Relaxed surfaces of KBa4B3N6 (Im-3m)

Miller indices refer to the conventional cell with roughly a = 8.1 Å. A slab's termination, or an adsorbate's site, needn't be the most stable one. Unless it was free, the lattice is the bulk crystal's, which may come from another functional.

A (100) slab (9 B, 12 Ba, 3 K and 18 N atoms), relaxed in r2SCAN:
42
Lattice="8.0494 0 0 0 8.0494 0 0 0 27.8741" pbc="T T F"
Ba 6.279 1.771 8.365
Ba 1.771 6.279 8.365
N 0 0 8.604
K 4.025 4.025 9.797
B 0 0 9.948
B 4.025 0 9.972
N 4.309 1.313 9.997
N 6.737 3.74 9.997
B 0 4.025 9.972
N 1.313 4.309 9.997
N 3.74 6.737 9.997
N 0 0 11.281
Ba 1.959 1.959 11.623
Ba 6.09 6.09 11.623
Ba 5.97 2.079 12.207
Ba 2.079 5.97 12.207
N 4.025 4.025 12.59
K 0 0 13.937
N 2.682 0 13.937
B 4.025 0 13.937
N 5.368 0 13.937
N 0 2.682 13.937
B 0 4.025 13.937
B 4.025 4.025 13.937
N 0 5.368 13.937
N 4.025 4.025 15.284
Ba 2.079 2.079 15.668
Ba 5.97 5.97 15.668
Ba 6.09 1.959 16.251
Ba 1.959 6.09 16.251
N 0 0 16.593
B 0 0 17.926
B 4.025 0 17.902
N 3.74 1.313 17.877
N 1.313 3.74 17.877
B 0 4.025 17.902
N 6.737 4.309 17.877
N 4.309 6.737 17.877
K 4.025 4.025 18.078
N 0 0 19.27
Ba 1.771 1.771 19.509
Ba 6.279 6.279 19.509

A (100) slab (9 B, 12 Ba, 3 K and 18 N atoms), relaxed in r2SCAN with the first 14 atoms held:
42
Lattice="8.0494 0 0 0 8.0494 0 0 0 29.2187" pbc="T T F"
N 0 0 13.269
Ba 2.012 2.012 13.937
Ba 6.037 2.012 13.937
Ba 2.012 6.037 13.937
Ba 6.037 6.037 13.937
N 4.025 4.025 14.605
K 0 0 15.949
N 2.68 0 15.949
B 4.025 0 15.949
N 5.369 0 15.949
N 0 2.68 15.949
B 0 4.025 15.949
B 4.025 4.025 15.949
N 0 5.369 15.949
K 0 0 7.107
N 2.687 0 8.348
B 4.025 0 8.267
N 5.362 0 8.348
N 0 2.687 8.348
B 0 4.025 8.267
N 0 5.362 8.348
Ba 1.887 1.887 9.848
Ba 6.162 1.887 9.848
Ba 1.887 6.162 9.848
Ba 6.162 6.162 9.848
N 0 0 10.585
B 0 0 11.929
K 4.025 4.025 11.889
B 4.025 0 12.115
N 4.025 1.347 12.148
B 0 4.025 12.115
N 1.347 4.025 12.148
N 6.703 4.025 12.148
N 4.025 6.703 12.148
N 4.025 4.025 17.321
Ba 1.929 1.929 17.863
Ba 6.12 1.929 17.863
Ba 1.929 6.12 17.863
Ba 6.12 6.12 17.863
N 0 0 18.273
B 0 0 19.665
N 0 0 20.963

A (211) slab (12 B, 16 Ba, 4 K and 24 N atoms), relaxed in r2SCAN:
56
Lattice="6.971 0 0 0 11.3836 0 0 0 30.0425" pbc="T T F"
Ba 1.656 9.04 7.823
N 6.226 8.415 8.449
B 4.924 8.151 8.618
N 3.679 7.848 9.02
N 1.386 11.067 9.242
K 2.379 5.719 9.916
Ba 5.851 10.846 9.892
B 2.32 11.352 10.152
Ba 6.046 6.089 10.381
N 3.222 0.166 11.136
N 0.797 4.063 11.315
N 0.871 7.492 11.624
Ba 3.322 8.649 11.682
Ba 3.53 2.793 11.795
B 0.026 3.064 11.791
B 0.074 8.529 11.913
N 4.012 5.731 12.115
N 6.217 9.534 12.23
N 6.234 2.091 12.338
Ba 1.1 0.153 13.215
B 4.668 5.721 13.301
K 4.694 0.049 13.355
Ba 1.415 5.638 13.498
N 3.076 2.007 14.323
N 3.071 9.479 14.371
N 5.288 5.718 14.492
B 2.328 2.894 15.011
B 2.32 8.586 15.031
Ba 5.816 8.571 14.966
Ba 5.802 2.879 15.077
N 6.33 0.026 15.551
N 1.576 3.787 15.672
N 1.571 7.699 15.719
Ba 3.232 11.33 16.545
B 6.951 0.029 16.742
K 6.924 5.741 16.687
Ba 3.547 5.844 16.827
N 5.384 7.782 17.704
N 5.401 3.842 17.812
N 0.635 0.039 17.927
B 4.573 2.838 18.129
Ba 1.117 8.484 18.248
B 4.621 8.756 18.251
N 3.776 1.8 18.418
Ba 1.325 2.957 18.36
N 3.85 9.755 18.727
N 1.425 5.857 18.907
Ba 5.572 0.397 19.662
B 2.327 5.66 19.89
K 2.268 0.027 20.126
Ba 5.767 5.154 20.15
N 3.262 5.375 20.8
N 0.969 2.157 21.023
B 6.695 2.459 21.424
N 5.392 2.724 21.593
Ba 2.991 3.349 22.22

A (111) slab (15 B, 20 Ba, 5 K and 30 N atoms), relaxed in r2SCAN with the first 24 atoms held:
70
Lattice="11.3836 0 0 5.6918 9.8585 0 0 0 27.4183" pbc="T T F"
N 5.692 1.098 12.162
N 3.797 4.38 12.162
N 7.587 4.38 12.162
Ba 2.846 1.643 12.547
Ba 8.538 1.643 12.547
Ba 5.692 6.572 12.547
Ba 11.384 6.572 12.547
N 11.384 2.188 12.933
N 7.587 8.764 12.933
N 15.18 8.764 12.933
K 5.692 3.286 13.709
B 11.384 3.286 13.709
B 8.538 8.215 13.709
B 14.229 8.215 13.709
N 11.384 4.384 14.485
N 9.488 7.666 14.485
N 13.279 7.666 14.485
Ba 0 0 14.871
Ba 5.692 0 14.871
Ba 2.846 4.929 14.871
Ba 8.538 4.929 14.871
N 3.797 2.192 15.257
N 7.587 2.192 15.257
N 5.692 5.474 15.257
Ba 10.862 0.567 7.831
Ba 5.525 0.598 8.16
N 15.746 8.185 8.316
N 7.321 2.197 8.592
N 3.854 2.202 8.942
K 11.415 6.458 9.008
B 5.249 7.494 9.051
B 2.689 1.605 9.186
B 8.402 1.818 9.267
N 1.531 0.984 9.518
N 9.506 1.391 9.927
Ba 5.687 3.936 9.983
N 6.036 6.92 9.97
Ba 8.42 8.062 10.368
Ba 14.097 8.238 10.382
N 11.305 8.859 10.428
Ba 11.434 3.313 10.485
N 9.606 5.524 10.771
N 13.186 5.599 10.806
B 5.645 0.059 11.305
K 17.008 9.756 11.272
B 8.586 4.937 11.445
B 14.196 4.985 11.463
B 5.692 6.631 15.948
B 2.897 1.646 16.108
B 8.487 1.653 16.11
K 11.385 6.591 16.114
N 5.692 7.798 16.628
N 1.99 1.085 16.968
N 9.401 1.097 16.969
Ba 11.385 3.505 17.111
Ba 8.637 8.024 17.057
Ba 14.129 8.032 17.051
N 9.365 5.437 17.345
N 13.409 5.444 17.343
Ba 5.688 3.715 17.408
N 11.379 8.88 17.401
B 5.691 0.122 18.145
B 2.741 4.73 18.226
B 8.639 4.731 18.226
K 5.69 9.746 18.313
N 5.692 1.267 18.862
N 3.475 3.948 19.019
N 7.893 3.961 19.019
Ba 3.259 1.628 19.405
Ba 8.125 1.64 19.4

A (110) slab (6 B, 8 Ba, 2 K and 12 N atoms), relaxed in r2SCAN with the first 12 atoms held:
28
Lattice="6.971 0 0 -2.3237 6.5723 0 0 0 25.2884" pbc="T T F"
Ba 1.162 1.643 10.746
B 4.647 1.643 10.746
B 0 4.929 10.746
Ba 3.485 4.929 10.746
N 3.871 2.192 11.697
N 0.776 4.38 11.697
B 0 0 13.592
Ba 3.485 0 13.592
N 0.776 1.098 13.592
Ba -1.162 3.286 13.592
K 2.324 3.286 13.592
N 3.871 5.474 13.592
K 0 0 7.519
B 2.324 3.286 8.017
N 1.543 2.183 8.069
N 3.104 4.39 8.069
Ba 3.485 0 8.192
Ba -1.162 3.286 8.192
N 5.374 1.129 9.702
N -0.727 5.443 9.702
N 3.836 2.217 15.337
N 0.811 4.356 15.337
B 4.721 1.591 16.137
B -0.074 4.982 16.137
Ba 1.142 1.615 16.53
Ba 3.505 4.957 16.53
N 5.643 0.939 16.83
N -0.996 5.633 16.83
